Relaxed surfaces of La9O8C48 (P-3m1)

Miller indices refer to the conventional cell with roughly a = 8.6 Å, c = 11.7 Å. A slab's termination, or an adsorbate's site, needn't be the most stable one. Unless it was free, the lattice is the bulk crystal's, which may come from another functional.

A (02-21) slab (192 C, 36 La and 32 O atoms, net moment 2.3 μB), relaxed in r2SCAN+rVV10 with the first 82 atoms held:
260
Lattice="8.5505 0 0 -4.2753 23.8015 0 0 0 29.742" pbc="T T F"
C 2.851 0.048 13.01
C 5.699 0.048 13.01
C 1.427 0.074 13
C 7.124 0.074 13
C -0.712 11.911 13.022
C 0.712 11.911 13.022
C 3.563 11.925 13.016
C 4.988 11.925 13.016
La 4.275 7.672 13.111
C 0.712 3.433 13.199
C 3.563 3.42 13.205
C 4.988 3.42 13.205
C 7.839 3.433 13.199
C -1.427 15.271 13.221
C 1.427 15.271 13.221
C 2.851 15.297 13.211
C 5.699 15.297 13.211
O 2.109 8.878 13.95
O 6.442 8.878 13.95
O 0 20.798 14.05
O 4.275 20.859 14.051
C 3.563 0.42 14.185
C 4.988 0.42 14.185
C 0.714 0.453 14.176
C 7.837 0.453 14.176
C -1.424 12.296 14.193
C 1.424 12.296 14.193
C 2.851 12.317 14.185
C 5.699 12.317 14.185
C 1.427 3.793 14.382
C 2.85 3.798 14.38
C 5.701 3.798 14.38
C 7.124 3.793 14.382
C -0.713 15.656 14.395
C 0.713 15.656 14.395
C 3.564 15.707 14.379
C 4.987 15.707 14.379
La 0 18.421 14.59
La 4.275 18.578 14.71
La 2.026 6.626 14.88
La 6.525 6.626 14.88
La -2.25 21.767 14.862
La 2.25 21.767 14.862
La 0 9.816 15.032
La 4.275 9.973 15.151
C 3.562 12.737 15.347
C 4.988 12.737 15.347
C 1.427 0.799 15.36
C 2.85 0.794 15.362
C 5.701 0.794 15.362
C 7.124 0.799 15.36
C -0.711 12.687 15.363
C 0.711 12.687 15.363
C -2.851 16.097 15.549
C 2.851 16.097 15.549
C -0.714 4.139 15.566
C 0.714 4.139 15.566
C 3.563 4.172 15.557
C 4.988 4.172 15.557
C -1.424 16.076 15.557
C 1.424 16.076 15.557
O 0 7.535 15.691
O 4.275 7.596 15.692
O -2.167 19.515 15.792
O 2.167 19.515 15.792
C 0.712 1.159 16.543
C 3.563 1.172 16.537
C 4.988 1.172 16.537
C 7.839 1.159 16.543
C -1.424 13.097 16.531
C 1.424 13.097 16.531
C 2.849 13.122 16.521
C 5.702 13.122 16.521
La 0 20.721 16.631
C 1.427 4.518 16.741
C 2.851 4.544 16.732
C 5.699 4.544 16.732
C 7.124 4.518 16.741
C -0.713 16.469 16.726
C 0.713 16.469 16.726
C 3.563 16.482 16.72
C 4.987 16.482 16.72
La 2.032 4.312 7.643
La 4.142 7.723 8.036
La -0.078 7.534 8.146
La 2.082 19.392 8.157
C 0.678 2.356 8.407
C 3.582 2.434 8.391
C 4.905 2.408 8.462
C 7.908 2.392 8.462
C 3.6 9.97 8.646
C 4.975 9.964 8.646
La -2.476 19.251 8.579
C -2.821 21.757 8.635
C 1.459 21.777 8.602
C 2.814 21.776 8.6
O 3.66 5.548 8.701
C 1.485 16.381 8.66
C 2.792 16.364 8.654
C -1.475 21.681 8.67
C -0.681 9.847 8.756
C 0.689 9.812 8.774
C -2.838 16.673 8.879
C -1.468 16.743 8.909
O 0.659 5.598 9.109
C -1.412 10.831 9.492
C 1.426 10.792 9.508
C 2.856 10.826 9.496
C 5.706 10.859 9.475
C -0.721 22.531 9.53
C -3.563 22.583 9.514
C 0.711 22.562 9.52
C 3.553 22.589 9.508
C 1.419 2.432 9.632
C 2.848 2.439 9.628
C 5.699 2.493 9.616
C 7.116 2.51 9.613
C 0.693 15.706 9.626
C 3.574 15.654 9.607
C 4.99 15.709 9.64
C -0.721 15.772 9.657
O 3.762 19.101 9.778
O 0.87 19.08 9.951
O 4.139 7.73 10.553
C -0.711 11.348 10.626
C 0.718 11.345 10.624
C 3.566 11.35 10.622
C 4.994 11.361 10.616
C -2.856 23.104 10.646
C -1.424 23.087 10.647
C 1.416 23.107 10.641
C 2.85 23.122 10.634
C -1.421 15.125 10.746
C 2.847 15.134 10.744
C 5.698 15.111 10.747
C 0.706 2.7 10.842
C 4.987 2.676 10.848
C 7.835 2.734 10.832
La 4.184 5.365 10.848
O -0.04 7.784 10.801
C 1.42 15.159 10.752
C 3.562 2.644 10.854
O -2.124 19.753 10.888
La 6.401 8.695 10.956
La 1.984 8.781 11.23
La 0.038 5.56 11.323
La 2.255 17.825 11.269
La -2.132 17.56 11.527
La 0.091 20.569 11.51
La 4.236 20.614 11.507
C -1.427 11.644 11.82
C 1.43 11.648 11.819
C 2.853 11.648 11.82
C 5.704 11.65 11.817
C -3.566 23.515 11.813
C -0.711 23.487 11.822
C 0.708 23.49 11.823
C 3.563 23.522 11.811
C 1.425 3.042 12.03
C 2.848 3.021 12.035
C 5.7 3.051 12.03
C 7.122 3.07 12.026
C -0.705 15.028 12.003
C 4.98 15.042 12
C 0.708 15.052 12.004
C 3.565 15.058 11.997
O 2.216 6.424 12.267
O 6.187 6.442 12.262
O 2.183 19.976 12.346
O -0.095 18.186 12.468
O 4.452 18.275 12.531
O -0.177 10.118 17.211
O 4.37 10.208 17.274
O 2.092 8.418 17.396
O -1.911 21.951 17.48
O 2.059 21.969 17.475
C 1.429 1.522 17.715
C 2.851 1.541 17.712
C 5.702 1.571 17.707
C 7.126 1.55 17.712
C 0.71 13.336 17.745
C 3.567 13.342 17.738
C -0.705 13.352 17.742
C 4.98 13.365 17.739
C -0.709 4.879 17.929
C 0.712 4.872 17.931
C 3.567 4.903 17.919
C 4.986 4.907 17.92
C -2.848 16.749 17.922
C -1.428 16.744 17.925
C 1.422 16.746 17.922
C 2.845 16.746 17.923
La 0.039 7.779 18.235
La 4.185 7.824 18.232
La 6.407 10.834 18.215
La 4.237 22.833 18.419
La 2.02 10.569 18.473
La 2.292 19.612 18.512
La -2.126 19.698 18.786
C 0.716 1.858 18.91
C 3.564 1.916 18.894
C 4.988 1.948 18.888
C 7.844 1.892 18.9
O 6.399 8.64 18.854
O 4.316 20.61 18.941
La 0.092 23.028 18.894
C 2.855 13.234 18.99
C -1.422 13.283 18.995
C 1.429 13.259 18.998
C 5.696 13.269 18.996
C 1.425 5.272 19.108
C 2.859 5.287 19.101
C 5.699 5.306 19.095
C 7.131 5.289 19.096
C -0.719 17.032 19.126
C 0.71 17.044 19.12
C 3.558 17.049 19.118
C 4.986 17.046 19.116
O 0.137 20.664 19.189
O 3.405 9.313 19.791
O 0.514 9.292 19.964
C 1.435 2.082 20.129
C 2.851 2.099 20.126
C 5.702 2.153 20.114
C 7.132 2.161 20.11
C 4.996 12.622 20.085
C -0.714 12.684 20.102
C 0.702 12.74 20.135
C 3.582 12.688 20.116
C -0.713 5.811 20.228
C 0.722 5.805 20.234
C 3.564 5.831 20.222
C 4.996 5.862 20.212
C 1.419 17.567 20.246
C 2.849 17.602 20.234
C -1.431 17.534 20.267
C -2.863 17.562 20.25
O 3.616 22.796 20.633
C 5.744 11.651 20.833
C -1.437 11.72 20.863
C 4.956 18.546 20.986
C 3.586 18.581 20.967
O 0.615 22.846 21.041
C 1.461 6.617 21.142
C 2.816 6.616 21.14
C 7.096 6.637 21.107
C 5.75 6.712 21.072
C 1.483 12.029 21.088
C 2.79 12.013 21.082
C -0.7 18.429 21.096
C 0.675 18.424 21.096
La 6.751 9.143 21.163
C 0.642 2.2 21.28
C 3.645 2.184 21.28
C 7.873 2.236 21.335
C 4.968 2.158 21.351
La 2.194 9.001 21.585
La 4.353 20.86 21.596
La 0.134 20.67 21.706
La 6.518 0.28 22.099

A (01-11) slab (96 C, 18 La and 16 O atoms, net moment 0.4 μB), relaxed in r2SCAN+rVV10 with the first 46 atoms held:
130
Lattice="8.5505 0 0 -4.2753 13.5154 0 0 0 27.6585" pbc="T T F"
O -2.109 10.166 11.608
O 2.109 10.166 11.608
C 0.713 0.741 11.95
C 3.564 0.696 11.98
C 4.987 0.696 11.98
C 7.838 0.741 11.95
C -0.712 4.714 12.301
C 0.712 4.714 12.301
C 3.563 4.702 12.31
C 4.988 4.702 12.31
La 0 11.353 12.408
La 4.275 11.536 12.482
C 1.427 1.418 12.984
C 2.851 1.396 13
C 5.699 1.396 13
C 7.124 1.418 12.984
La -2.026 8.234 13.092
La 2.026 8.234 13.092
C -1.427 5.369 13.349
C 1.427 5.369 13.349
C 2.85 5.374 13.346
C 5.701 5.374 13.346
O 0 9.322 13.638
O 4.275 9.382 13.624
C 0.714 2.091 14.021
C 3.563 2.062 14.038
C 4.988 2.062 14.038
C 7.837 2.091 14.021
C -0.714 6.012 14.402
C 0.714 6.012 14.402
C 3.563 6.041 14.385
C 4.988 6.041 14.385
O 0 12.236 14.799
O 4.275 12.296 14.785
C 1.427 2.733 15.073
C 2.85 2.729 15.077
C 5.701 2.729 15.077
C 7.124 2.733 15.073
La -2.25 13.384 15.331
La 2.25 13.384 15.331
C -1.427 6.684 15.438
C 1.427 6.684 15.438
C 2.851 6.707 15.422
C 5.699 6.707 15.422
La 0 10.082 15.94
La 4.275 10.265 16.015
O 4.275 7.93 7.023
La -2.049 8.853 7.444
La 2.049 8.853 7.444
C 3.623 3.436 7.609
C 4.927 3.436 7.609
C -0.624 3.486 7.666
C 0.624 3.486 7.666
O 0 7.719 7.823
La 4.275 6.065 8.248
C -0.703 10.937 8.27
C 0.703 10.937 8.27
C 3.573 10.724 8.642
C 4.977 10.724 8.642
C 2.855 3.545 8.796
C 5.695 3.545 8.796
C 1.456 3.604 8.79
C 7.095 3.604 8.79
C -1.406 11.88 9.085
C 1.406 11.88 9.085
C -2.845 11.836 9.155
C 2.845 11.836 9.155
O 2.575 7.411 9.325
O 5.975 7.411 9.325
La 0 6.599 9.686
C -0.712 3.825 10.006
C 0.712 3.825 10.006
C 3.565 3.771 10.029
C 4.985 3.771 10.029
C -3.555 12.771 9.961
C -0.716 12.773 9.952
C 0.716 12.773 9.952
C 3.555 12.771 9.961
La 4.275 8.958 10.256
C 1.429 0.036 10.931
C 2.851 0.017 10.945
C 5.7 0.017 10.945
C 7.122 0.036 10.931
C 1.43 4.201 11.187
C 2.852 4.183 11.195
C 5.699 4.183 11.195
C 7.121 4.201 11.187
C -0.708 3.049 16.276
C 0.708 3.049 16.276
C 3.568 3.017 16.286
C 4.983 3.017 16.286
O -2.096 11.25 16.375
O 2.096 11.25 16.375
C -0.718 7.352 16.484
C 0.718 7.352 16.484
C 3.563 7.383 16.471
C 4.988 7.383 16.471
C 1.427 3.088 17.511
C 2.854 3.07 17.52
C 5.696 3.07 17.52
C 7.124 3.088 17.511
C -1.429 8.072 17.497
C 1.429 8.072 17.497
C 2.859 8.079 17.511
C 5.692 8.079 17.511
C -0.722 8.882 18.438
C 0.722 8.882 18.438
C 3.552 8.827 18.523
C 4.998 8.827 18.523
C -0.715 2.919 18.735
C 0.715 2.919 18.735
La 0 11.766 18.673
C 3.553 2.911 18.757
C 4.997 2.911 18.757
C -1.446 9.723 19.343
C 1.446 9.723 19.343
C -2.82 9.66 19.435
C 2.82 9.66 19.435
La 0 0.277 19.738
C 1.451 2.454 19.872
C 2.809 2.51 19.911
C 5.742 2.51 19.911
C 7.1 2.454 19.872
O -1.626 12.933 19.861
O 1.626 12.933 19.861
La 4.275 0.743 21.099
La -2.176 11.19 21.328
La 2.176 11.19 21.328
O 4.275 12.324 21.425
O 0 11.968 21.97
